Relaxed surfaces of Rb2MgAlGe2 (P-4m2)

Miller indices refer to the conventional cell with roughly a = 4.4 Å, c = 8.9 Å. A slab's termination, or an adsorbate's site, needn't be the most stable one. Unless it was free, the lattice is the bulk crystal's, which may come from another functional.

A (001) slab (1 Al, 2 Ge, 1 Mg and 2 Rb atoms), relaxed in RPBE:
6
Lattice="4.4367 0 0 0 4.4367 0 0 0 22.5775" pbc="T T F"
Rb 0 2.218 7.966
Ge 2.218 0 9.657
Mg 0 0 11.289
Al 2.218 2.218 11.289
Ge 0 2.218 12.921
Rb 2.218 0 14.612

A (001) slab with H added as an adsorbate (2 Al, 4 Ge, 1 H, 2 Mg and 4 Rb atoms), relaxed in RPBE with the first 8 atoms held:
13
Lattice="4.4367 4.4367 0 -4.4367 4.4367 0 0 0 22.5775" pbc="T T F"
Rb 0 2.218 6.716
Rb 0 6.655 6.716
Ge -2.218 4.437 8.407
Ge 2.218 4.437 8.407
Mg 0 0 10.039
Al -2.218 2.218 10.039
Al 2.218 2.218 10.039
Mg 0 4.437 10.039
Ge 0 2.218 11.515
Ge 0 6.655 11.682
H -0.001 2.218 13.164
Rb -2.218 4.437 13.272
Rb 2.219 4.437 13.272

A (001) slab with OH added as an adsorbate (2 Al, 4 Ge, 1 H, 2 Mg, 1 O and 4 Rb atoms), relaxed in RPBE with the first 8 atoms held:
14
Lattice="4.4367 4.4367 0 -4.4367 4.4367 0 0 0 22.5775" pbc="T T F"
Rb 0 2.218 6.716
Rb 0 6.655 6.716
Ge -2.218 4.437 8.407
Ge 2.218 4.437 8.407
Mg 0 0 10.039
Al -2.218 2.218 10.039
Al 2.218 2.218 10.039
Mg 0 4.437 10.039
Ge -0.013 2.218 11.557
Ge 0.019 6.655 11.647
Rb 2.222 4.31 13.895
Rb -2.214 4.563 13.895
O 0.987 2.218 15.159
H 0.804 2.218 16.112

A (001) slab with OH added as an adsorbate (2 Al, 4 Ge, 1 H, 2 Mg, 1 O and 4 Rb atoms), relaxed in RPBE with the first 8 atoms held:
14
Lattice="4.4367 4.4367 0 -4.4367 4.4367 0 0 0 22.5775" pbc="T T F"
Rb 0 2.218 6.716
Rb 0 6.655 6.716
Ge -2.218 4.437 8.407
Ge 2.218 4.437 8.407
Mg 0 0 10.039
Al -2.218 2.218 10.039
Al 2.218 2.218 10.039
Mg 0 4.437 10.039
Ge 0 2.234 11.535
Ge 0 6.644 11.683
Rb -2.318 4.48 13.317
Rb 2.318 4.48 13.317
O 0 1.97 13.672
H 0 2.839 14.106

A (001) slab (2 Al, 4 Ge, 2 Mg and 4 Rb atoms), relaxed in RPBE with the first 8 atoms held:
12
Lattice="4.4367 4.4367 0 -4.4367 4.4367 0 0 0 22.5775" pbc="T T F"
Rb 0 2.218 6.716
Rb 0 6.655 6.716
Ge -2.218 4.437 8.407
Ge 2.218 4.437 8.407
Mg 0 0 10.039
Al -2.218 2.218 10.039
Al 2.218 2.218 10.039
Mg 0 4.437 10.039
Ge 0 2.218 11.661
Ge 0 6.655 11.661
Rb -2.218 4.437 13.36
Rb 2.218 4.436 13.36
